Relaxed surfaces of Ni5ZrB2O10 (Pnma)

Miller indices refer to the conventional cell with roughly a = 9.3 Å, b = 6.1 Å, c = 12.3 Å. A slab's termination, or an adsorbate's site, needn't be the most stable one. Unless it was free, the lattice is the bulk crystal's, which may come from another functional.

A (110) slab (16 B, 40 Ni, 80 O and 8 Zr atoms), relaxed in r2SCAN+U:
144
Lattice="11.1582 0 0 0 12.3544 0 0 0 25.1766" pbc="T T F"
Ni 5.811 5.952 7.909
O 1.342 1.715 8.221
O 6.894 4.441 8.188
O 9.804 7.944 8.221
O 4.142 10.633 8.222
O 9.655 1.027 8.258
O 4.138 5.195 8.269
O 1.479 9.082 8.33
O 1.494 6.686 8.366
O 7.033 9.38 8.391
O 7.036 11.767 8.368
Ni 2.23 4.853 8.748
B 2.085 7.874 8.65
B 7.65 10.552 8.681
Zr 7.815 1.303 8.784
Ni 10.823 2.517 8.782
Ni 10.686 6.347 8.759
Ni 8.029 7.69 8.844
Ni 5.075 9.032 8.805
Ni 5.061 12.265 8.819
B 2.479 1.795 8.892
Ni 5.004 3.521 8.894
B 8.077 4.508 8.902
Ni 10.628 9.524 8.869
Zr 2.24 10.952 8.872
O 5.814 1.782 9.104
O 0.291 4.396 9.158
O 8.664 5.709 9.244
O 3.134 0.579 9.26
O 3.066 3 9.284
O 8.637 3.298 9.276
O 5.888 7.194 9.326
O 3.294 7.958 9.359
O 8.856 10.578 9.378
O 0.311 11.322 9.381
Ni 9.882 12.29 10.019
Ni 4.121 6.199 10.055
O 8.06 0.931 10.718
O 10.789 1.726 10.733
O 5.173 4.445 10.726
O 2.466 5.254 10.785
O 10.977 6.722 10.842
O 8.153 7.959 10.83
O 5.329 9.505 10.826
O 2.579 10.577 10.776
O 5.358 11.887 10.82
O 10.952 9.107 10.897
Ni 6.06 1.434 11.212
Zr 0.457 4.679 11.171
B 0.401 7.93 11.239
B 5.948 10.705 11.197
Ni 3.365 0.019 11.295
Ni 8.932 2.686 11.316
Ni 3.377 3.513 11.29
Ni 8.951 6.176 11.292
Ni 3.335 8.849 11.333
Ni 8.966 9.69 11.284
B 6.349 4.411 11.443
Zr 6.248 7.646 11.396
Ni 0.64 10.929 11.394
B 0.807 1.655 11.452
O 1.394 0.476 11.831
O 4.17 1.799 11.811
O 1.406 2.864 11.812
O 6.934 3.221 11.792
O 9.724 4.397 11.806
O 6.936 5.623 11.817
O 4.25 7.126 11.898
O 7.105 10.622 11.923
O 9.799 11.407 11.945
O 1.57 7.927 11.969
Ni 8.077 0.008 12.561
Ni 2.546 6.185 12.616
O 9.053 1.749 13.208
O 0.824 5.23 13.232
O 6.373 0.949 13.279
O 3.518 4.445 13.254
O 9.229 6.654 13.346
O 6.453 7.977 13.366
O 9.217 9.041 13.365
O 3.689 9.398 13.385
O 0.899 10.574 13.371
O 3.687 11.8 13.36
B 9.816 7.832 13.725
B 4.274 10.589 13.734
Zr 4.375 1.469 13.781
Ni 7.289 2.672 13.844
Ni 9.982 4.752 13.782
B 10.222 1.752 13.938
Ni 1.657 3.513 13.892
Ni 7.258 6.196 13.882
Ni 1.691 8.863 13.86
Ni 7.246 9.69 13.887
Ni 1.672 12.353 13.885
B 4.675 4.528 13.98
Ni 4.563 7.611 13.964
Zr 10.166 10.856 14.006
O 10.804 0.544 14.335
O 2.47 1.782 14.347
O 10.829 2.929 14.28
O 5.294 3.328 14.351
O 8.044 4.4 14.401
O 5.265 5.71 14.357
O 10.992 7.904 14.444
O 8.157 11.432 14.392
O 2.563 7.108 14.458
O 5.45 10.622 14.451
Ni 6.502 0.022 15.121
Ni 0.741 6.112 15.158
O 7.329 1.78 15.818
O 1.767 4.4 15.799
O 10.312 5.144 15.796
O 4.735 1.017 15.851
O 7.488 6.756 15.916
O 7.557 9.178 15.893
O 1.986 9.476 15.901
O 1.959 11.886 15.932
O 10.332 10.573 16.019
O 4.809 7.959 16.073
Ni 2.594 1.513 16.332
Ni 11.153 3.346 16.308
Zr 8.383 4.775 16.305
B 8.143 7.972 16.284
Ni 5.619 9.698 16.282
B 2.546 10.685 16.275
Ni 11.096 0.169 16.417
Ni 5.548 2.854 16.372
Ni 5.562 6.087 16.357
Zr 2.808 7.48 16.393
Ni 10.958 8.694 16.394
Ni 8.393 11.03 16.428
B 8.538 1.697 16.526
B 2.973 4.374 16.496
O 9.129 0.509 16.81
O 9.144 2.905 16.846
O 3.59 3.203 16.786
O 3.587 5.59 16.809
O 0.968 7.204 16.919
O 6.485 11.372 16.908
O 0.819 1.767 16.956
O 6.481 4.455 16.955
O 9.281 7.891 16.955
O 3.728 10.618 16.989
Ni 4.812 12.129 17.268

A (110) slab (16 B, 40 Ni, 80 O and 8 Zr atoms), relaxed in r2SCAN+U with the first 60 atoms held:
144
Lattice="11.1582 0 0 0 12.3544 0 0 0 24.6289" pbc="T T F"
Zr 4.384 1.463 10.641
Ni 9.962 4.772 10.64
B 9.828 7.843 10.552
B 4.288 10.576 10.578
Ni 1.681 0 10.698
Ni 7.293 2.677 10.672
Ni 1.671 3.5 10.737
Ni 7.26 6.177 10.698
Ni 1.692 8.854 10.658
Ni 7.228 9.677 10.723
B 10.233 1.778 10.818
B 4.693 4.512 10.843
Ni 4.559 7.583 10.755
Zr 10.137 10.891 10.755
O 10.813 0.564 11.199
O 2.471 1.779 11.22
O 10.817 2.96 11.202
O 5.291 3.31 11.237
O 8.053 4.398 11.215
O 5.277 5.694 11.227
O 8.14 11.414 11.242
O 2.53 7.118 11.288
O 10.977 7.919 11.306
O 5.442 10.591 11.335
Ni 0.793 6.153 11.946
Ni 6.468 12.33 12.009
O 7.442 1.741 12.649
O 1.819 4.414 12.62
O 4.73 0.94 12.667
O 10.279 5.237 12.713
O 4.789 7.957 12.735
O 1.969 9.487 12.719
O 10.365 10.575 12.74
O 1.983 11.871 12.728
O 7.605 6.742 12.756
O 7.601 9.137 12.754
B 8.186 7.956 13.137
B 2.568 10.689 13.112
Ni 2.702 1.406 13.2
Ni 0.032 3.5 13.232
Zr 8.282 4.714 13.2
Ni 5.59 9.677 13.218
Ni 0 0 13.258
Ni 5.569 2.677 13.297
Ni 5.579 6.177 13.258
Zr 2.876 7.64 13.315
Ni 11.126 8.854 13.283
Ni 8.457 10.949 13.315
B 8.591 1.666 13.403
B 2.972 4.399 13.378
O 9.175 0.483 13.787
O 0.793 1.779 13.775
O 9.189 2.867 13.796
O 3.557 3.217 13.761
O 6.369 4.398 13.78
O 3.553 5.613 13.759
O 0.879 7.118 13.802
O 6.428 11.414 13.848
O 9.34 7.94 13.895
O 3.717 10.613 13.866
O 5.209 4.417 7.555
O 2.277 5.141 7.626
O 8.015 7.913 7.625
O 7.889 1.051 7.722
O 10.97 2.368 7.719
O 2.469 10.627 7.658
O 10.942 6.647 7.822
O 10.894 9.071 7.824
O 5.33 9.513 7.751
O 5.382 11.917 7.796
Zr 0.481 4.572 8.147
B 0.358 7.888 8.092
B 5.969 10.708 8.061
Ni 6.118 1.38 8.2
Ni 8.945 2.618 8.234
Ni 3.535 3.666 8.182
Ni 8.947 6.281 8.218
Zr 6.124 7.628 8.244
Ni 3.303 9.021 8.239
Ni 8.976 9.545 8.185
Ni 0.633 10.883 8.23
Ni 3.366 12.211 8.17
B 6.316 4.387 8.272
B 0.907 1.834 8.355
O 1.298 0.543 8.621
O 4.248 1.769 8.626
O 9.586 4.45 8.609
O 6.912 3.171 8.698
O 6.942 5.602 8.672
O 1.721 2.884 8.822
O 4.195 7.21 8.75
O 1.583 7.933 8.777
O 7.174 10.598 8.754
O 9.782 11.307 8.792
Ni 2.56 6.223 9.323
Ni 8.107 12.338 9.324
O 9.068 1.756 10.101
O 3.533 4.457 10.129
O 0.765 5.179 10.109
O 6.383 0.926 10.221
O 9.233 6.652 10.23
O 6.465 7.958 10.175
O 9.188 9.027 10.231
O 0.906 10.589 10.241
O 3.705 11.798 10.237
O 3.683 9.401 10.266
Ni 4.666 0.077 14.487
Ni 10.4 6.165 14.536
O 5.647 1.77 15.221
O 3.057 1.046 15.27
O 0.073 4.377 15.279
O 8.619 5.176 15.298
O 5.862 6.66 15.343
O 5.841 9.068 15.331
O 0.306 9.389 15.334
O 3.073 7.926 15.38
O 0.279 11.808 15.387
O 8.681 10.59 15.508
Zr 0.994 1.567 15.748
B 6.433 7.853 15.69
Ni 9.516 8.85 15.695
Ni 3.795 9.697 15.71
B 0.874 10.584 15.713
Ni 9.444 0.088 15.765
Ni 3.914 2.878 15.755
Ni 9.399 3.356 15.799
Ni 6.497 4.682 15.75
Ni 3.841 6.027 15.805
Ni 1.14 7.517 15.818
Zr 6.712 11.033 15.764
B 6.851 1.796 15.915
B 1.286 4.513 15.971
O 7.453 0.569 16.221
O 7.462 2.965 16.219
O 1.866 5.703 16.234
O 1.921 3.32 16.318
O 10.386 7.187 16.328
O 10.29 1.734 16.409
O 4.729 4.445 16.4
O 7.614 7.953 16.4
O 2.061 10.56 16.4
O 4.823 11.333 16.377
Ni 8.708 6.442 16.684
Ni 2.969 12.196 16.705

A (010) slab (16 B, 40 Ni, 80 O and 8 Zr atoms), relaxed in r2SCAN+U:
144
Lattice="9.3267 0 0 0 12.3544 0 0 0 27.3283" pbc="T T F"
O 0.897 1.69 7.509
O 8.541 10.586 7.54
Ni 9.286 3.367 7.721
O 8.324 5.006 7.658
O 1.155 7.313 7.693
Ni 0.048 12.254 7.681
Ni 0.177 8.941 7.769
Ni 0.128 6.239 8.938
O 3.442 3.271 8.955
B 2.673 4.435 9.042
Ni 7.3 10.828 9.02
O 1.545 11.943 9.027
O 7.979 0.43 9.057
O 5.855 1.548 9.13
B 7.211 1.586 9.091
Zr 2.069 1.732 9.144
O 7.853 2.827 9.097
O 1.278 4.152 9.065
Zr 6.983 4.944 9.108
O 6.142 6.805 9.12
Ni 2.412 7.561 9.09
O 8.237 7.942 9.057
B 6.848 8.01 9.085
O 6.212 9.199 9.146
B 2.25 10.721 9.116
O 3.611 10.75 9.102
O 3.205 5.652 9.174
O 1.553 9.541 9.216
Ni 4.757 12.311 9.318
O 3.553 0.978 10.513
Ni 4.701 2.658 10.539
O 5.632 4.359 10.519
Ni 4.659 6.153 10.511
O 3.746 7.955 10.548
Ni 4.718 9.652 10.451
O 8.293 5.26 10.562
Ni 0.037 8.863 10.598
O 8.43 10.581 10.64
Ni 0.007 12.349 10.64
O 0.871 1.802 10.68
Ni 9.269 3.51 10.7
O 1.044 7.118 10.656
O 5.726 11.405 10.714
O 7.898 0.553 12.146
O 5.809 1.743 12.12
B 7.189 1.76 12.135
O 7.879 2.955 12.145
O 3.225 3.223 12.08
O 1.148 4.431 12.122
B 2.535 4.41 12.111
Ni 6.864 4.758 12.113
O 3.237 5.618 12.141
Ni 9.28 6.188 12.142
O 6.031 6.643 12.106
Zr 2.485 7.656 12.095
B 6.728 7.826 12.129
O 8.105 7.919 12.137
O 1.373 11.876 12.137
Ni 4.594 0.007 12.174
Ni 2.236 1.407 12.159
O 6.009 9.025 12.151
O 1.361 9.486 12.191
O 3.445 10.616 12.158
B 2.074 10.69 12.16
Zr 7.114 10.848 12.167
Ni 4.648 2.678 13.585
Ni 0.01 3.504 13.64
O 5.589 4.393 13.627
Ni 4.661 6.177 13.639
O 1.057 7.122 13.636
Ni 0.003 -0.001 13.69
O 3.607 0.945 13.692
O 0.94 1.781 13.66
O 8.273 5.241 13.667
O 3.724 7.958 13.668
Ni 0.016 8.856 13.744
Ni 4.654 9.681 13.69
O 8.402 10.571 13.702
O 5.717 11.419 13.661
O 3.303 3.31 15.138
Ni 4.71 0.011 15.187
O 7.959 0.466 15.223
Zr 2.179 1.479 15.234
B 7.262 1.649 15.2
O 5.885 1.742 15.192
O 7.982 2.848 15.178
O 1.219 4.439 15.17
B 2.59 4.513 15.169
Zr 6.877 4.671 15.162
O 3.29 5.699 15.192
Ni 0.07 6.184 15.155
O 6.093 6.731 15.182
Ni 2.428 7.585 15.17
B 6.802 7.937 15.194
O 8.181 7.921 15.208
O 6.111 9.133 15.184
O 1.439 9.401 15.249
B 2.129 10.588 15.218
O 3.515 10.609 15.207
Ni 7.127 10.935 15.216
O 1.426 11.795 15.188
O 8.264 5.229 16.615
O 3.793 7.98 16.648
Ni 4.721 9.688 16.629
O 3.62 0.941 16.673
Ni 4.627 2.687 16.731
O 5.561 4.404 16.689
Ni 4.657 6.173 16.689
O 0.918 1.778 16.78
O 1.11 7.156 16.815
Ni 9.289 8.837 16.789
O 8.359 10.537 16.809
O 5.698 11.438 16.766
Ni 0.005 12.331 16.818
Ni 9.272 3.475 16.879
Ni 9.234 6.135 18.011
O 3.111 3.365 18.112
O 7.848 0.63 18.209
Ni 2.251 1.385 18.239
B 7.142 1.834 18.244
O 7.778 3.023 18.183
B 2.414 4.545 18.213
O 1.053 4.574 18.227
O 8.135 7.726 18.199
B 6.78 7.764 18.238
Zr 2.595 7.911 18.185
O 6.137 9.005 18.232
Zr 7.008 11.122 18.221
O 1.459 11.831 18.155
O 5.754 1.766 18.271
Ni 6.691 4.652 18.309
O 3.119 5.767 18.301
O 6.012 6.608 18.271
O 3.386 10.331 18.264
B 1.991 10.614 18.287
Ni 4.536 0.063 18.391
O 1.222 9.449 18.373
O 3.509 1.137 19.636
Ni 4.487 2.765 19.559
Ni 4.616 6.078 19.647
Ni 4.705 9.546 19.608
O 5.667 11.185 19.671
O 5.449 4.41 19.788
O 3.767 7.869 19.819
